Relaxed structures from a DFT study of BuOH adsorbed on dried amorphous SiO2, with strained, exposed Si and 1.4 free OH per nm²

They can include metastable forms and reference structures, such as a clean host or a free molecule. Learned potentials proposed many of the starting structures, and made any amorphous part.

A slab (C4H18O59Si29), relaxed in r2SCAN+rVV10 with the first 34 atoms held:
110
Lattice="12.0481 0 0 -0.1842 12.0409 0 0 0 31" pbc="T T F"
H 6.495 8.504 5
H 1.397 2.37 5.221
H 5.891 4.253 5.189
H 11.44 11.547 5.236
O 0.269 11.591 5.618
O 0.771 2.226 5.933
O 8.161 3.645 6.092
H 10.633 4.226 6.212
Si 6.606 3.958 6.436
Si 6.571 8.685 6.449
Si 0.771 0.764 6.654
O 7.192 10.182 6.744
H 2.94 4.14 6.884
Si 9.444 3.98 7.027
O 5.941 2.668 7.147
O 7.549 7.546 7.092
O 5.076 8.57 7.086
O 2.237 0.405 7.21
O 6.488 5.182 7.481
O 9.145 0.083 7.704
O 11.695 0.874 7.784
O 9.067 5.368 7.81
O 3.884 10.753 7.875
O 9.703 2.679 7.951
Si 7.654 6.183 7.968
Si 7.948 10.878 8
Si 3.326 0.06 8.346
Si 10.2 1.178 8.301
Si 4.285 9.267 8.312
O 8.806 9.659 8.647
O 2.967 8.441 8.835
O 6.863 11.426 9.101
O 5.329 9.28 9.562
O 2.308 11.819 9.685
Si 2.995 4.279 8.364
O 3.066 5.873 8.537
Si 5.357 2.495 8.63
O 4.485 1.14 8.657
O 4.358 3.692 9.017
O 1.769 3.612 9.22
O 7.378 6.418 9.545
O 6.675 2.606 9.551
Si 2.872 7.039 9.609
O 10.407 1.048 9.879
Si 9.163 9.518 10.246
O 1.424 6.795 10.303
O 10.638 10.073 10.574
O 9.189 3.201 10.704
O 4.113 7.118 10.663
Si 7.113 11.615 10.69
Si 7.707 2.54 10.771
Si 1.368 3.281 10.77
O 9.027 7.995 10.77
O 11.817 3.09 10.871
O 8.067 0.968 10.974
Si 10.471 2.208 11.007
Si 7.738 7.033 10.993
Si 5.052 8.425 10.954
O 8.07 10.383 11.082
Si 2.04 0.266 11.167
O 2.105 1.906 11.257
O 6.47 7.911 11.52
O 0.334 11.855 11.471
O 1.768 4.59 11.692
O 5.844 11.787 11.688
Si 1.207 6.132 11.77
Si 11.35 10.673 11.908
O 4.292 9.36 12.022
O 6.968 3.128 12.057
O 8.059 5.923 12.119
O 11.735 6.093 12.348
O 2.837 11.621 12.268
O 10.398 1.455 12.413
O 0.265 9.478 12.471
O 1.955 7.23 12.74
Si 3.618 10.418 13.04
O 10.206 11.139 12.974
Si 6.298 0.03 13.311
Si 9.407 0.502 13.382
Si 1.206 8.542 13.394
O 7.722 11.693 13.505
Si 7.344 2.751 13.593
Si 8.194 5.729 13.736
H 0.721 0.898 13.912
O 6.156 1.587 13.87
O 8.681 1.949 13.931
H 2.989 1.953 13.891
Si 11.364 6.335 13.932
O 2.458 9.536 13.876
O 4.86 11.133 13.898
H 0.59 2.625 14.143
O 9.764 6.108 14.095
O 7.631 4.255 14.215
H 7.345 7.693 14.378
O 0.066 7.775 14.355
C 0.955 1.706 14.613
O 7.242 6.755 14.553
C 2.46 1.784 14.829
O -0.028 5.184 14.889
H 10.721 11.726 14.932
O 10.256 0.402 14.989
H 0.865 5.36 15.192
H 2.851 0.861 15.266
H 10.401 2.43 15.289
H 2.715 2.602 15.509
C 10.751 1.542 15.807
C 0.203 1.497 15.925
H 0.519 0.562 16.408
H 0.469 2.296 16.627
H 10.247 1.446 16.768

A slab (C4H18O59Si29), relaxed in r2SCAN+rVV10 with the first 34 atoms held:
110
Lattice="12.0481 0 0 -0.1842 12.0409 0 0 0 31" pbc="T T F"
H 6.495 8.504 5
H 1.397 2.37 5.221
H 5.891 4.253 5.189
H 11.44 11.547 5.236
O 0.269 11.591 5.618
O 0.771 2.226 5.933
O 8.161 3.645 6.092
H 10.633 4.226 6.212
Si 6.606 3.958 6.436
Si 6.571 8.685 6.449
Si 0.771 0.764 6.654
O 7.192 10.182 6.744
H 2.94 4.14 6.884
Si 9.444 3.98 7.027
O 5.941 2.668 7.147
O 7.549 7.546 7.092
O 5.076 8.57 7.086
O 2.237 0.405 7.21
O 6.488 5.182 7.481
O 9.145 0.083 7.704
O 11.695 0.874 7.784
O 9.067 5.368 7.81
O 3.884 10.753 7.875
O 9.703 2.679 7.951
Si 7.654 6.183 7.968
Si 7.948 10.878 8
Si 3.326 0.06 8.346
Si 10.2 1.178 8.301
Si 4.285 9.267 8.312
O 8.806 9.659 8.647
O 2.967 8.441 8.835
O 6.863 11.426 9.101
O 5.329 9.28 9.562
O 2.308 11.819 9.685
Si 2.992 4.282 8.364
O 3.067 5.876 8.536
Si 5.356 2.496 8.63
O 4.485 1.14 8.657
O 4.354 3.692 9.016
O 1.763 3.619 9.217
O 7.379 6.417 9.546
O 6.667 2.614 9.562
Si 2.866 7.04 9.609
O 10.417 1.049 9.88
Si 9.158 9.514 10.247
O 1.418 6.793 10.3
O 10.637 10.066 10.565
O 9.196 3.201 10.689
O 4.103 7.122 10.668
Si 7.112 11.615 10.689
Si 7.716 2.536 10.766
Si 1.369 3.291 10.769
O 9.022 7.993 10.774
O 11.819 3.093 10.885
O 8.079 0.964 10.957
Si 10.473 2.209 11.009
Si 7.734 7.031 10.999
Si 5.047 8.428 10.954
O 8.061 10.377 11.079
Si 2.037 0.275 11.161
O 2.108 1.914 11.251
O 6.455 7.894 11.524
O 0.325 11.873 11.458
O 1.77 4.599 11.691
O 5.838 11.808 11.678
Si 1.209 6.141 11.774
Si 11.348 10.681 11.892
O 4.292 9.37 12.02
O 7.007 3.109 12.075
O 8.05 5.91 12.12
O 2.826 11.631 12.271
O 10.382 1.474 12.426
O 11.736 6.103 12.35
O 0.276 9.506 12.467
O 1.954 7.254 12.728
O 10.194 11.152 12.94
Si 3.614 10.429 13.037
Si 6.293 0.041 13.302
Si 9.415 0.469 13.376
Si 1.206 8.558 13.392
O 7.716 11.706 13.474
Si 7.373 2.744 13.614
Si 8.221 5.74 13.736
O 6.173 1.592 13.884
H 2.254 2.167 13.856
Si 11.384 6.359 13.939
O 2.462 9.547 13.879
O 4.854 11.151 13.891
H 0.671 0.136 13.984
O 8.708 1.943 14.001
O 9.785 6.084 14.107
O 7.638 4.262 14.218
O 0.054 7.807 14.343
H 6.452 6.914 14.427
O 7.402 6.876 14.552
H 11.935 2.333 14.677
C 2.03 2.383 14.903
H 11.777 4.417 14.95
O 0.109 5.297 14.902
O 10.124 0.382 15.05
H 2.086 3.463 15.039
C 0.554 0.338 15.051
H 11.032 10.712 15.242
C 0.657 1.842 15.287
H 9.936 1.227 15.484
H 2.812 1.919 15.508
C 11.148 11.745 15.558
H 1.196 11.864 15.555
H 0.443 2.073 16.338
H 11.058 11.808 16.643

A slab (C4H18O59Si29), relaxed in r2SCAN+rVV10 with the first 34 atoms held:
110
Lattice="12.0481 0 0 -0.1842 12.0409 0 0 0 31" pbc="T T F"
H 6.495 8.504 5
H 1.397 2.37 5.221
H 5.891 4.253 5.189
H 11.44 11.547 5.236
O 0.269 11.591 5.618
O 0.771 2.226 5.933
O 8.161 3.645 6.092
H 10.633 4.226 6.212
Si 6.606 3.958 6.436
Si 6.571 8.685 6.449
Si 0.771 0.764 6.654
O 7.192 10.182 6.744
H 2.94 4.14 6.884
Si 9.444 3.98 7.027
O 5.941 2.668 7.147
O 7.549 7.546 7.092
O 5.076 8.57 7.086
O 2.237 0.405 7.21
O 6.488 5.182 7.481
O 9.145 0.083 7.704
O 11.695 0.874 7.784
O 9.067 5.368 7.81
O 3.884 10.753 7.875
O 9.703 2.679 7.951
Si 7.654 6.183 7.968
Si 7.948 10.878 8
Si 3.326 0.06 8.346
Si 10.2 1.178 8.301
Si 4.285 9.267 8.312
O 8.806 9.659 8.647
O 2.967 8.441 8.835
O 6.863 11.426 9.101
O 5.329 9.28 9.562
O 2.308 11.819 9.685
Si 2.99 4.282 8.363
O 3.07 5.876 8.535
Si 5.355 2.496 8.63
O 4.487 1.139 8.656
O 4.351 3.689 9.016
O 1.757 3.623 9.215
O 7.383 6.418 9.547
O 6.667 2.617 9.562
Si 2.868 7.039 9.608
O 10.416 1.047 9.88
Si 9.16 9.517 10.247
O 1.42 6.792 10.299
O 10.638 10.076 10.559
O 9.198 3.199 10.694
O 4.106 7.121 10.666
Si 7.111 11.615 10.688
Si 7.716 2.537 10.767
Si 1.37 3.29 10.767
O 9.025 7.996 10.775
O 11.821 3.085 10.894
O 8.075 0.965 10.958
Si 10.473 2.204 11.011
Si 7.739 7.032 11
Si 5.049 8.427 10.953
O 8.063 10.379 11.08
Si 2.039 0.279 11.162
O 2.116 1.917 11.244
O 6.458 7.893 11.524
O 0.326 11.884 11.462
O 1.77 4.598 11.69
O 5.834 11.807 11.674
Si 1.21 6.142 11.773
Si 11.357 10.684 11.886
O 4.294 9.368 12.021
O 7.006 3.111 12.075
O 8.057 5.912 12.122
O 11.737 6.104 12.346
O 2.829 11.632 12.268
O 10.376 1.463 12.427
O 0.292 9.506 12.441
O 1.956 7.253 12.727
O 10.205 11.141 12.947
Si 3.613 10.428 13.034
Si 6.287 0.04 13.299
Si 9.392 0.482 13.384
Si 1.208 8.562 13.384
O 7.709 11.699 13.468
Si 7.374 2.741 13.613
Si 8.232 5.736 13.738
O 6.17 1.591 13.881
H 1.815 2.844 13.91
Si 11.392 6.368 13.935
O 2.462 9.549 13.876
O 4.85 11.152 13.89
O 8.703 1.932 14
O 9.796 6.074 14.11
H 0.681 0.608 14.202
O 7.648 4.257 14.217
O 0.046 7.825 14.33
H 2.954 1.586 14.378
H 6.463 6.909 14.433
H 11.358 2.593 14.586
O 7.413 6.87 14.557
C 2.086 2.154 14.712
H 11.846 4.434 14.938
O 0.143 5.328 14.899
H 10.612 11.543 14.9
O 10.146 0.21 15.027
C 0.917 1.242 15.066
C 11.726 2.042 15.46
H 2.383 2.755 15.575
H 1.202 0.573 15.887
C 10.584 1.22 16.002
H 9.697 1.814 16.195
H 11.989 2.764 16.242
H 10.86 0.654 16.892

A slab (C4H18O59Si29), relaxed in r2SCAN+rVV10 with the first 34 atoms held:
110
Lattice="12.0481 0 0 -0.1842 12.0409 0 0 0 31" pbc="T T F"
H 6.495 8.504 5
H 1.397 2.37 5.221
H 5.891 4.253 5.189
H 11.44 11.547 5.236
O 0.269 11.591 5.618
O 0.771 2.226 5.933
O 8.161 3.645 6.092
H 10.633 4.226 6.212
Si 6.606 3.958 6.436
Si 6.571 8.685 6.449
Si 0.771 0.764 6.654
O 7.192 10.182 6.744
H 2.94 4.14 6.884
Si 9.444 3.98 7.027
O 5.941 2.668 7.147
O 7.549 7.546 7.092
O 5.076 8.57 7.086
O 2.237 0.405 7.21
O 6.488 5.182 7.481
O 9.145 0.083 7.704
O 11.695 0.874 7.784
O 9.067 5.368 7.81
O 3.884 10.753 7.875
O 9.703 2.679 7.951
Si 7.654 6.183 7.968
Si 7.948 10.878 8
Si 3.326 0.06 8.346
Si 10.2 1.178 8.301
Si 4.285 9.267 8.312
O 8.806 9.659 8.647
O 2.967 8.441 8.835
O 6.863 11.426 9.101
O 5.329 9.28 9.562
O 2.308 11.819 9.685
Si 2.99 4.282 8.364
O 3.071 5.876 8.536
Si 5.355 2.496 8.631
O 4.488 1.139 8.656
O 4.351 3.689 9.016
O 1.758 3.623 9.217
O 7.38 6.42 9.545
O 6.666 2.617 9.566
Si 2.872 7.039 9.611
O 10.413 1.043 9.88
Si 9.164 9.519 10.245
O 1.425 6.791 10.303
O 10.642 10.078 10.555
O 9.198 3.196 10.697
O 4.113 7.121 10.664
Si 7.111 11.614 10.688
Si 7.715 2.538 10.772
Si 1.37 3.289 10.77
O 9.029 7.998 10.773
O 11.821 3.078 10.895
O 8.073 0.964 10.964
Si 10.472 2.198 11.012
Si 7.739 7.035 10.994
Si 5.051 8.428 10.956
O 8.068 10.381 11.08
Si 2.042 0.279 11.164
O 2.118 1.917 11.246
O 6.47 7.912 11.523
O 0.328 11.884 11.464
O 1.764 4.596 11.694
O 5.836 11.801 11.677
Si 1.208 6.141 11.777
Si 11.361 10.681 11.883
O 4.293 9.369 12.02
O 7.012 3.113 12.082
O 8.059 5.923 12.119
O 11.732 6.107 12.344
O 2.833 11.632 12.269
O 10.377 1.452 12.426
O 0.294 9.502 12.435
O 1.952 7.25 12.732
O 10.206 11.129 12.947
Si 3.612 10.425 13.036
Si 6.288 0.036 13.301
Si 9.393 0.472 13.385
Si 1.207 8.561 13.384
O 7.709 11.683 13.476
Si 7.381 2.737 13.619
Si 8.203 5.732 13.736
O 6.176 1.586 13.882
H 1.854 2.804 13.931
Si 11.373 6.378 13.929
O 2.457 9.551 13.876
O 4.853 11.146 13.892
O 8.705 1.917 14.002
O 9.769 6.123 14.095
H 0.694 0.581 14.213
O 7.678 4.245 14.227
H 7.27 7.673 14.334
O 0.037 7.83 14.327
H 2.975 1.533 14.411
H 11.384 2.575 14.586
O 7.233 6.74 14.553
C 2.11 2.111 14.736
H 11.795 4.441 14.943
O 0.101 5.331 14.903
H 10.627 11.54 14.895
O 10.153 0.199 15.027
C 0.929 1.212 15.079
C 11.742 2.023 15.463
H 2.407 2.709 15.601
H 1.199 0.539 15.903
C 10.591 1.212 16.002
H 9.705 1.809 16.188
H -0.042 2.746 16.245
H 10.859 0.646 16.895

A slab (C4H18O59Si29), relaxed in r2SCAN+rVV10 with the first 34 atoms held:
110
Lattice="12.0481 0 0 -0.1842 12.0409 0 0 0 31" pbc="T T F"
H 6.495 8.504 5
H 1.397 2.37 5.221
H 5.891 4.253 5.189
H 11.44 11.547 5.236
O 0.269 11.591 5.618
O 0.771 2.226 5.933
O 8.161 3.645 6.092
H 10.633 4.226 6.212
Si 6.606 3.958 6.436
Si 6.571 8.685 6.449
Si 0.771 0.764 6.654
O 7.192 10.182 6.744
H 2.94 4.14 6.884
Si 9.444 3.98 7.027
O 5.941 2.668 7.147
O 7.549 7.546 7.092
O 5.076 8.57 7.086
O 2.237 0.405 7.21
O 6.488 5.182 7.481
O 9.145 0.083 7.704
O 11.695 0.874 7.784
O 9.067 5.368 7.81
O 3.884 10.753 7.875
O 9.703 2.679 7.951
Si 7.654 6.183 7.968
Si 7.948 10.878 8
Si 3.326 0.06 8.346
Si 10.2 1.178 8.301
Si 4.285 9.267 8.312
O 8.806 9.659 8.647
O 2.967 8.441 8.835
O 6.863 11.426 9.101
O 5.329 9.28 9.562
O 2.308 11.819 9.685
Si 3.061 4.283 8.362
O 3.144 5.876 8.521
O 4.479 1.133 8.639
Si 5.377 2.457 8.632
O 4.429 3.69 9.029
O 1.835 3.619 9.203
O 7.368 6.4 9.546
O 6.691 2.367 9.582
Si 2.866 7.03 9.591
O 10.381 1.057 9.877
O 1.392 6.771 10.21
Si 9.115 9.487 10.255
O 9.14 3.201 10.591
O 10.556 10.106 10.612
O 11.812 3.179 10.726
Si 1.381 3.326 10.746
O 4.083 7.117 10.67
Si 7.042 11.563 10.706
Si 7.716 2.48 10.798
O 8.999 7.967 10.775
Si 10.488 2.303 10.909
Si 7.706 7.003 11.011
Si 5.023 8.421 10.958
Si 1.988 0.289 11.147
O 7.967 10.309 11.076
O 8.153 0.871 11.188
O 2.063 1.925 11.231
O 0.262 11.912 11.427
O 6.437 7.887 11.519
O 1.751 4.642 11.65
O 5.732 11.876 11.601
Si 1.144 6.173 11.707
Si 11.268 10.763 11.921
O 4.254 9.379 11.998
O 6.987 3.069 12.073
O 8.017 5.884 12.131
O 10.354 1.624 12.342
O 11.669 6.111 12.259
O 2.748 11.616 12.253
O 1.851 7.337 12.618
O 0.132 9.601 12.58
Si 9.131 0.54 12.929
O 10.053 11.325 12.889
Si 3.521 10.404 13.017
Si 6.163 0.037 13.265
Si 1.098 8.574 13.394
O 7.559 11.638 13.376
H 11.575 2.246 13.51
Si 7.325 2.698 13.631
Si 8.206 5.683 13.752
O 6.098 1.58 13.871
O 8.646 1.805 13.909
H 3.543 2.385 13.866
O 0.283 2.684 13.937
H 2.565 3.839 13.895
Si 11.377 6.286 13.887
O 2.384 9.535 13.856
O 4.753 11.149 13.854
H 1.417 0.956 14.088
O 9.765 6.068 14.073
O 7.67 4.184 14.217
O -0.012 7.759 14.313
C 3.103 3.136 14.532
H 0.117 4.254 14.493
H 4.877 4.391 14.598
O 7.239 6.67 14.591
C 1 1.736 14.74
O 0.15 5.21 14.741
H 7.484 7.594 14.661
C 4.201 3.874 15.282
H 0.315 1.259 15.451
C 2.112 2.456 15.469
H 4.793 3.191 15.897
H 3.778 4.633 15.944
H 2.631 1.725 16.099
H 1.672 3.199 16.144

The free adsorbate (C4H10O), relaxed in r2SCAN+rVV10:
15
C4H10O
C 2.031 0.309 -0.442
C 0.523 0.277 -0.644
C -0.236 0.032 0.654
C -1.744 -0.022 0.478
O -2.166 -1.068 -0.393
H 2.392 -0.638 -0.033
H 2.558 0.488 -1.38
H 2.318 1.098 0.257
H 0.257 -0.5 -1.364
H 0.185 1.224 -1.078
H 0.106 -0.907 1.11
H -0.001 0.821 1.378
H -2.238 -0.111 1.454
H -2.102 0.899 0.011
H -1.883 -1.902 -0.008
